Relaxed structures: In0.5625Ga0.4375As/GaAs0.0625Sb0.9375 on InP(001)

Each layer is strained to the substrate's lattice, and an alloy is one quasirandom cell.

A superlattice of the two layers (As26Ga35In13Sb22), relaxed in r2SCAN:
96
Lattice="8.3226 0 0 0 8.3226 0 0 0 36.4825" pbc="T T T"
In 0.006 4.178 0.716
Ga 4.156 4.184 0.728
In 4.183 8.305 0.836
In 8.294 8.299 0.829
As 2.172 4.244 2.185
As 6.155 4.162 2.215
As 6.24 0.007 2.447
As 2.076 8.228 2.372
Ga 6.223 2.154 3.713
Ga 2.096 6.175 3.704
Ga 6.226 6.176 3.695
In 2.093 2.136 3.751
As 4.166 6.142 5.078
As 8.317 6.128 5.054
As 4.277 2.182 5.2
As 8.203 2.19 5.174
Ga 4.199 4.203 6.59
Ga 8.284 4.2 6.585
In 4.201 8.285 6.598
In 8.277 8.284 6.597
As 2.082 4.169 7.896
As 6.241 4.267 8.015
As 2.088 0.01 8.107
As 6.227 8.22 8.226
In 6.224 2.145 9.591
In 2.107 2.159 9.588
In 2.104 6.181 9.581
Ga 6.228 6.179 9.576
As 8.214 6.204 10.998
As 0.003 2.103 11.125
As 4.279 6.121 11.086
As 4.169 2.209 11.214
In 4.204 8.286 12.589
In 8.276 8.273 12.595
Ga 4.217 4.208 12.653
In 8.275 4.198 12.661
As 2.182 4.285 14.046
As 2.081 8.202 14.098
As 6.237 0.001 14.236
As 6.148 4.167 14.221
In 2.1 2.096 15.494
Ga 2.104 6.23 15.542
Ga 6.218 2.071 15.599
Ga 6.222 6.256 15.596
As 0.023 6.242 16.927
As 4.22 2.059 17.036
As 8.26 2.078 16.991
As 4.14 6.264 16.971
Ga 4.17 4.177 18.319
Ga 8.313 4.176 18.305
Ga 0.067 8.308 18.361
Ga 4.093 8.308 18.407
As 2.07 0 19.844
Sb 2.077 4.158 19.865
Sb 6.245 4.182 19.895
Sb 6.252 8.3 19.899
Ga 2.076 1.98 21.341
Ga 2.076 6.339 21.338
Ga 6.245 2.079 21.434
Ga 6.245 6.241 21.48
Sb 0.021 2.062 22.975
Sb 4.139 2.061 22.97
Sb 0.033 6.257 22.989
Sb 4.127 6.258 22.983
Ga 0.019 4.156 24.548
Ga 4.141 4.157 24.547
Ga 0.002 0.002 24.571
Ga 4.158 0.002 24.57
Sb 2.079 0 26.142
Sb 2.078 4.159 26.144
Sb 6.244 4.16 26.136
Sb 6.243 8.321 26.137
Ga 2.076 2.078 27.71
Ga 6.246 2.064 27.728
Ga 2.076 6.242 27.713
Ga 6.246 6.255 27.731
Sb 0.016 2.053 29.307
Sb 4.145 2.061 29.286
Sb 0.014 6.267 29.313
Sb 4.146 6.26 29.293
Ga 0.003 4.156 30.839
Ga 4.16 4.156 30.824
Ga 4.068 0.003 30.908
Ga 0.092 0.003 30.954
As 2.107 0.002 32.414
Sb 6.215 0.012 32.417
Sb 6.236 4.147 32.397
Sb 2.089 4.158 32.399
Ga 2.11 1.992 33.9
Ga 2.111 6.331 33.889
Ga 6.215 2.085 34.002
Ga 6.215 6.235 33.951
Sb 0.009 6.282 35.431
Sb 0.028 2.036 35.473
Sb 4.157 6.199 35.537
Sb 4.135 2.129 35.578
